Relaxed structures from a DFT study of Al(CH3)Br2 adsorbed on Al/Sc-terminated Al3Sc(111)

They can include metastable forms and reference structures, such as a clean host or a free molecule. Learned potentials proposed many of the starting structures, and made any amorphous part.

A slab (Al49Br2CH3Sc16), relaxed in rev-vdW-DF2 with the first 32 atoms held:
71
Lattice="11.5808 0 0 -5.7904 10.0292 0 0 0 25" pbc="T T F"
Sc 0 0 6
Al 2.895 0 6
Sc 5.79 0 6
Al 8.686 0 6
Al -1.448 2.507 6
Al 1.448 2.507 6
Al 4.343 2.507 6
Al 7.238 2.507 6
Sc -2.895 5.015 6
Al 0 5.015 6
Sc 2.895 5.015 6
Al 5.79 5.015 6
Al -4.343 7.522 6
Al -1.448 7.522 6
Al 1.448 7.522 6
Al 4.343 7.522 6
Al 1.448 0.836 8.364
Al 4.343 0.836 8.364
Al 7.238 0.836 8.364
Al 10.133 0.836 8.364
Sc 0 3.343 8.364
Al 2.895 3.343 8.364
Sc 5.79 3.343 8.364
Al 8.686 3.343 8.364
Al -1.448 5.85 8.364
Al 1.448 5.85 8.364
Al 4.343 5.85 8.364
Al 7.238 5.85 8.364
Sc -2.895 8.358 8.364
Al 0 8.358 8.364
Sc 2.895 8.358 8.364
Al 5.79 8.358 8.364
Sc 2.903 1.678 10.699
Al 5.779 1.696 10.745
Sc 8.697 1.664 10.73
Al -1.458 4.208 10.738
Sc -0.012 6.694 10.724
Sc 5.783 6.686 10.705
Al 1.446 9.181 10.74
Al 0.02 1.682 10.767
Al 1.415 4.167 10.77
Al 4.376 4.165 10.771
Al 7.224 4.173 10.816
Al -2.914 6.703 10.805
Al 2.89 6.736 10.776
Al -4.341 9.194 10.803
Al -1.496 9.178 10.768
Al 4.336 9.179 10.773
Sc 5.762 0.006 13.049
Al -1.397 2.619 13.032
Sc 2.904 5.028 13.053
Al 2.791 9.954 13.102
Sc 11.524 0.053 13.199
Al 4.356 2.538 13.241
Al 7.199 2.493 13.171
Al 1.481 2.552 13.193
Al 0.048 4.985 13.184
Al 5.755 5.013 13.226
Al 4.318 7.531 13.245
Al -4.358 7.577 13.227
Al -1.484 7.591 13.204
Al 2.865 0.006 13.252
Sc -2.887 5.017 13.259
Al 1.436 7.536 13.283
Al 8.424 2.812 15.497
Br 10.419 1.132 15.614
Br -2.44 5.084 16.008
H 7.102 1.125 16.904
C 7.378 2.183 17.031
H 6.453 2.775 17.119
H 7.944 2.285 17.97

A slab (Al49Br2CH3Sc16), relaxed in rev-vdW-DF2 with the first 32 atoms held:
71
Lattice="11.5808 0 0 -5.7904 10.0292 0 0 0 25" pbc="T T F"
Sc 0 0 6
Al 2.895 0 6
Sc 5.79 0 6
Al 8.686 0 6
Al -1.448 2.507 6
Al 1.448 2.507 6
Al 4.343 2.507 6
Al 7.238 2.507 6
Sc -2.895 5.015 6
Al 0 5.015 6
Sc 2.895 5.015 6
Al 5.79 5.015 6
Al -4.343 7.522 6
Al -1.448 7.522 6
Al 1.448 7.522 6
Al 4.343 7.522 6
Al 1.448 0.836 8.364
Al 4.343 0.836 8.364
Al 7.238 0.836 8.364
Al 10.133 0.836 8.364
Sc 0 3.343 8.364
Al 2.895 3.343 8.364
Sc 5.79 3.343 8.364
Al 8.686 3.343 8.364
Al -1.448 5.85 8.364
Al 1.448 5.85 8.364
Al 4.343 5.85 8.364
Al 7.238 5.85 8.364
Sc -2.895 8.358 8.364
Al 0 8.358 8.364
Sc 2.895 8.358 8.364
Al 5.79 8.358 8.364
Al -0.018 1.657 10.741
Sc 2.895 1.688 10.731
Al 5.8 1.683 10.738
Sc 8.683 1.66 10.725
Sc -0.009 6.695 10.702
Sc 5.791 6.681 10.708
Al -1.462 9.177 10.743
Al 7.194 4.15 10.777
Al -1.427 4.163 10.762
Al 1.423 4.19 10.767
Al 4.355 4.181 10.772
Al -2.904 6.728 10.776
Al 2.893 6.698 10.809
Al -4.336 9.19 10.812
Al 1.481 9.166 10.761
Al 4.338 9.174 10.801
Al 1.325 2.501 13.032
Al 4.459 2.461 13.098
Sc 8.668 5.016 13.053
Sc 0.008 10.001 13.051
Al -1.45 2.579 13.179
Sc 2.878 4.941 13.193
Al -0.058 5.011 13.181
Al 5.787 4.977 13.236
Al -4.332 7.507 13.234
Al -1.471 7.519 13.246
Al 4.314 7.486 13.238
Al -2.872 9.999 13.169
Al 2.845 9.952 13.193
Sc -0.006 0.009 13.259
Al 7.243 2.49 13.293
Al 1.452 7.503 13.253
Al 2.047 0.866 15.498
Br 2.529 3.443 15.6
Br 11.291 0.377 16.002
H 4.148 0.577 16.943
C 3.091 0.293 17.056
H -2.756 9.227 17.162
H 2.705 0.749 17.981

A slab (Al49Br2CH3Sc16), relaxed in rev-vdW-DF2 with the first 32 atoms held:
71
Lattice="11.5808 0 0 -5.7904 10.0292 0 0 0 25" pbc="T T F"
Sc 0 0 6
Al 2.895 0 6
Sc 5.79 0 6
Al 8.686 0 6
Al -1.448 2.507 6
Al 1.448 2.507 6
Al 4.343 2.507 6
Al 7.238 2.507 6
Sc -2.895 5.015 6
Al 0 5.015 6
Sc 2.895 5.015 6
Al 5.79 5.015 6
Al -4.343 7.522 6
Al -1.448 7.522 6
Al 1.448 7.522 6
Al 4.343 7.522 6
Al 1.448 0.836 8.364
Al 4.343 0.836 8.364
Al 7.238 0.836 8.364
Al 10.133 0.836 8.364
Sc 0 3.343 8.364
Al 2.895 3.343 8.364
Sc 5.79 3.343 8.364
Al 8.686 3.343 8.364
Al -1.448 5.85 8.364
Al 1.448 5.85 8.364
Al 4.343 5.85 8.364
Al 7.238 5.85 8.364
Sc -2.895 8.358 8.364
Al 0 8.358 8.364
Sc 2.895 8.358 8.364
Al 5.79 8.358 8.364
Sc 2.881 1.669 10.715
Sc -0.01 6.669 10.699
Al 2.889 6.705 10.746
Sc 5.78 6.705 10.714
Al 4.341 9.177 10.727
Al -0.009 1.699 10.76
Al 5.764 1.675 10.757
Sc 8.673 1.652 10.752
Al 1.4 4.148 10.767
Al -1.451 4.164 10.783
Al 4.363 4.156 10.754
Al 7.207 4.179 10.793
Al -2.898 6.696 10.783
Al -4.301 9.174 10.754
Al -1.464 9.177 10.789
Al 1.467 9.168 10.802
Sc 2.899 4.999 13.05
Sc -5.757 10.026 13.036
Al 7.228 2.551 13.065
Al 1.469 7.448 13.141
Sc 5.825 0.001 13.187
Al -1.374 2.483 13.201
Al 4.362 2.532 13.19
Al 0.028 4.961 13.209
Sc 8.673 5.016 13.232
Al 5.731 5.135 13.174
Al -4.305 7.583 13.181
Al -1.456 7.554 13.183
Al 4.301 7.561 13.216
Al -2.886 10.012 13.249
Al 3.002 9.986 13.211
Al 1.449 2.509 13.266
Al 6.804 3.975 15.289
Br 7.354 0.109 15.394
Br -2.713 5.068 16.012
H 4.932 2.781 16.587
C 5.814 3.373 16.868
H 6.463 2.756 17.508
H 5.481 4.243 17.455

A slab (Al49Br2CH3Sc16), relaxed in rev-vdW-DF2 with the first 32 atoms held:
71
Lattice="11.5808 0 0 -5.7904 10.0292 0 0 0 25" pbc="T T F"
Sc 0 0 6
Al 2.895 0 6
Sc 5.79 0 6
Al 8.686 0 6
Al -1.448 2.507 6
Al 1.448 2.507 6
Al 4.343 2.507 6
Al 7.238 2.507 6
Sc -2.895 5.015 6
Al 0 5.015 6
Sc 2.895 5.015 6
Al 5.79 5.015 6
Al -4.343 7.522 6
Al -1.448 7.522 6
Al 1.448 7.522 6
Al 4.343 7.522 6
Al 1.448 0.836 8.364
Al 4.343 0.836 8.364
Al 7.238 0.836 8.364
Al 10.133 0.836 8.364
Sc 0 3.343 8.364
Al 2.895 3.343 8.364
Sc 5.79 3.343 8.364
Al 8.686 3.343 8.364
Al -1.448 5.85 8.364
Al 1.448 5.85 8.364
Al 4.343 5.85 8.364
Al 7.238 5.85 8.364
Sc -2.895 8.358 8.364
Al 0 8.358 8.364
Sc 2.895 8.358 8.364
Al 5.79 8.358 8.364
Sc 8.672 1.669 10.715
Al -2.901 6.705 10.746
Sc -0.01 6.705 10.714
Sc 5.781 6.669 10.699
Al -1.449 9.177 10.727
Al -0.026 1.675 10.757
Sc 2.883 1.652 10.752
Al 5.781 1.699 10.76
Al 7.191 4.148 10.767
Al -1.427 4.156 10.754
Al 1.417 4.179 10.794
Al 4.34 4.164 10.783
Al 2.893 6.696 10.783
Al -4.323 9.168 10.802
Al 1.49 9.174 10.754
Al 4.327 9.177 10.789
Sc 8.69 4.999 13.049
Sc 0.034 10.026 13.036
Al 1.439 2.551 13.066
Al 7.26 7.447 13.141
Sc 0.035 0.001 13.187
Al -1.428 2.532 13.191
Al 4.418 2.483 13.201
Sc 2.884 5.016 13.231
Al 5.82 4.961 13.208
Al -0.059 5.134 13.176
Al -1.489 7.56 13.216
Al 1.485 7.583 13.181
Al 4.334 7.555 13.182
Al -2.787 9.986 13.211
Al 2.905 10.011 13.249
Al 7.24 2.509 13.266
Al 1.019 3.975 15.29
Br 1.565 0.106 15.394
Br 3.084 5.072 16.009
H -0.839 2.771 16.601
C 0.036 3.378 16.876
H 0.693 2.777 17.523
H -0.309 4.251 17.451

A slab (Al49Br2CH3Sc16), relaxed in rev-vdW-DF2 with the first 32 atoms held:
71
Lattice="11.5808 0 0 -5.7904 10.0292 0 0 0 25" pbc="T T F"
Sc 0 0 6
Al 2.895 0 6
Sc 5.79 0 6
Al 8.686 0 6
Al -1.448 2.507 6
Al 1.448 2.507 6
Al 4.343 2.507 6
Al 7.238 2.507 6
Sc -2.895 5.015 6
Al 0 5.015 6
Sc 2.895 5.015 6
Al 5.79 5.015 6
Al -4.343 7.522 6
Al -1.448 7.522 6
Al 1.448 7.522 6
Al 4.343 7.522 6
Al 1.448 0.836 8.364
Al 4.343 0.836 8.364
Al 7.238 0.836 8.364
Al 10.133 0.836 8.364
Sc 0 3.343 8.364
Al 2.895 3.343 8.364
Sc 5.79 3.343 8.364
Al 8.686 3.343 8.364
Al -1.448 5.85 8.364
Al 1.448 5.85 8.364
Al 4.343 5.85 8.364
Al 7.238 5.85 8.364
Sc -2.895 8.358 8.364
Al 0 8.358 8.364
Sc 2.895 8.358 8.364
Al 5.79 8.358 8.364
Al -0.017 1.665 10.74
Sc 2.895 1.671 10.712
Sc 8.663 1.66 10.69
Al -1.469 4.177 10.736
Al 1.437 4.177 10.738
Sc -0.005 6.692 10.713
Sc 5.788 6.687 10.722
Al 5.781 1.716 10.777
Al 4.369 4.17 10.784
Al 7.211 4.175 10.808
Al -2.902 6.713 10.801
Al 2.899 6.719 10.783
Al -4.334 9.181 10.793
Al -1.477 9.179 10.765
Al 1.475 9.169 10.772
Al 4.329 9.178 10.801
Al -1.433 2.527 12.994
Al 1.482 2.555 13.034
Al 0.05 5.013 13.027
Sc 5.806 0.008 13.063
Sc 2.89 5.011 13.108
Sc 0.022 0.054 13.232
Al 7.216 2.508 13.24
Sc -2.838 5.008 13.235
Al -1.447 7.59 13.191
Al -2.838 9.989 13.171
Al 2.882 10 13.225
Al 4.379 2.52 13.285
Al 5.801 4.994 13.261
Al -4.316 7.544 13.255
Al 4.338 7.542 13.26
Al 1.474 7.552 13.282
Al 0.749 3.798 15.409
Br 0.387 1.316 15.809
Br -1.576 4.696 15.83
H 2.89 4.01 16.823
C 1.877 4.436 16.881
H 1.957 5.533 16.873
H 1.437 4.134 17.845
